Relaxed surfaces of AlGeNi6 (Fm-3m)

Miller indices refer to the conventional cell with roughly a = 7.1 Å. A slab's termination, or an adsorbate's site, needn't be the most stable one. Unless it was free, the lattice is the bulk crystal's, which may come from another functional.

A (111) slab (3 Al, 3 Ge and 18 Ni atoms, net moment 5.5 μB), relaxed in r2SCAN with the first 8 atoms held:
24
Lattice="4.9912 0 0 -2.4956 4.3225 0 0 0 24.1683" pbc="T T F"
Al 0 0 11.065
Ni 2.496 0 11.065
Ni -1.248 2.161 11.065
Ni 1.248 2.161 11.065
Ni 0 1.441 13.103
Ge 2.496 1.441 13.103
Ni -1.248 3.602 13.103
Ni 1.248 3.602 13.103
Al 2.496 1.441 6.896
Ni 0 1.443 7.052
Ni -1.246 3.601 7.052
Ni 1.246 3.601 7.052
Ni 1.257 0.725 9.025
Ni 3.735 0.725 9.025
Ni 2.496 2.872 9.025
Ge 0 2.882 9.057
Ni 1.246 0.719 15.14
Ni 3.746 0.719 15.14
Al 0 2.882 15.13
Ni 2.496 2.884 15.14
Ni 2.496 0.001 17.132
Ni 1.248 2.161 17.132
Ni 3.743 2.161 17.132
Ge 0 0 17.225

A (110) slab (5 Al, 5 Ge and 30 Ni atoms, net moment 7.9 μB), relaxed in r2SCAN:
40
Lattice="4.9912 0 0 0 7.0586 0 0 0 26.458" pbc="T T F"
Ni 1.266 1.744 7.189
Ni 3.725 1.744 7.189
Al 2.496 3.597 8.191
Ge 2.496 6.99 8.241
Ni 0 3.52 8.252
Ni 0 7.041 8.272
Ni 1.251 5.289 9.432
Ni 3.74 5.289 9.432
Ni 1.255 1.771 9.514
Ni 3.736 1.771 9.514
Ni 2.496 0 10.725
Ni 2.496 3.534 10.719
Ge 0 3.557 10.745
Al 0 7.05 10.741
Ni 1.243 1.773 11.98
Ni 3.749 1.773 11.98
Ni 1.254 5.299 11.976
Ni 3.737 5.299 11.976
Ni 0 -0.001 13.229
Ge 2.496 0.015 13.229
Ni 0 3.544 13.229
Al 2.496 3.532 13.229
Ni 1.243 1.773 14.478
Ni 3.749 1.773 14.478
Ni 1.254 5.299 14.482
Ni 3.737 5.299 14.482
Ni 2.496 0 15.733
Ni 2.496 3.534 15.739
Ge 0 3.557 15.713
Al 0 7.05 15.718
Ni 1.255 1.771 16.944
Ni 3.736 1.771 16.944
Ni 1.251 5.289 17.026
Ni 3.74 5.289 17.026
Ni 0 3.52 18.206
Ni 0 7.041 18.186
Ge 2.496 6.99 18.217
Al 2.496 3.597 18.267
Ni 1.266 1.744 19.269
Ni 3.725 1.744 19.269

A (331) slab (7 Al, 7 Ge and 42 Ni atoms, net moment 12 μB), relaxed in r2SCAN with the first 24 atoms held:
56
Lattice="4.9912 0 0 2.4956 10.8781 0 0 0 24.5059" pbc="T T F"
Ni 2.496 3.435 10.229
Ge 4.991 3.435 10.229
Ni 3.743 8.874 10.229
Ni 6.239 8.874 10.229
Al 0 0 11.038
Ni 2.496 0 11.038
Ni 1.248 5.439 11.038
Ni 3.743 5.439 11.038
Ni 1.248 2.004 11.848
Ni 3.743 2.004 11.848
Ge 2.496 7.443 11.848
Ni 4.991 7.443 11.848
Al 2.496 4.008 12.658
Ni 4.991 4.008 12.658
Ni 3.743 9.447 12.658
Ni 6.239 9.447 12.658
Ge 2.496 0.573 13.467
Ni 4.991 0.573 13.467
Ni 3.743 6.012 13.467
Ni 6.239 6.012 13.467
Ni 1.248 2.576 14.277
Ni 3.743 2.576 14.277
Ni 2.496 8.015 14.277
Al 4.991 8.015 14.277
Ni 1.254 0.903 7.149
Ni 3.737 0.903 7.149
Ni 4.991 6.293 7.08
Ge 2.496 6.351 7.114
Al 2.496 2.916 7.739
Ni 4.991 2.86 7.824
Ni 3.742 8.284 7.835
Ni 6.24 8.284 7.835
Ge 4.991 10.236 8.541
Ni 1.254 4.844 8.572
Ni 3.738 4.844 8.572
Ni 2.496 10.273 8.603
Ni 1.26 1.423 9.437
Ni 3.731 1.423 9.437
Al 4.991 6.857 9.432
Ni 2.496 6.875 9.463
Ge 4.991 4.595 15.043
Ni 2.496 4.591 15.071
Ni 3.736 10.026 15.064
Ni 6.247 10.026 15.064
Ni 2.496 1.166 15.933
Ni 3.728 6.602 15.944
Ni 6.254 6.602 15.944
Al 4.991 1.197 15.95
Ni 1.26 3.184 16.667
Ni 3.732 3.184 16.667
Ge 2.496 8.541 16.725
Ni 4.991 8.572 16.68
Ni 4.991 5.142 17.409
Ni 3.738 10.523 17.365
Ni 6.245 10.523 17.365
Al 2.496 5.124 17.482

A (100) slab (3 Al, 3 Ge and 18 Ni atoms, net moment 3.6 μB), relaxed in r2SCAN with the first 8 atoms held:
24
Lattice="4.9912 0 0 0 4.9912 0 0 0 22.8033" pbc="T T F"
Ge 0 0 10.519
Ni 2.496 0 10.519
Ni 0 2.496 10.519
Al 2.496 2.496 10.519
Ni 1.248 1.248 12.284
Ni 3.743 1.248 12.284
Ni 1.248 3.743 12.284
Ni 3.743 3.743 12.284
Al 0 0 7.048
Ni 2.496 0 7.016
Ni 0 2.496 7.016
Ge 2.496 2.496 7.07
Ni 1.246 1.246 8.753
Ni 3.745 1.246 8.753
Ni 1.246 3.745 8.753
Ni 3.745 3.745 8.753
Al 0 0 14.036
Ni 2.496 0 14.043
Ni 0 2.496 14.043
Ge 2.496 2.496 14.051
Ni 1.243 1.243 15.722
Ni 3.749 1.243 15.722
Ni 1.243 3.749 15.722
Ni 3.749 3.749 15.722
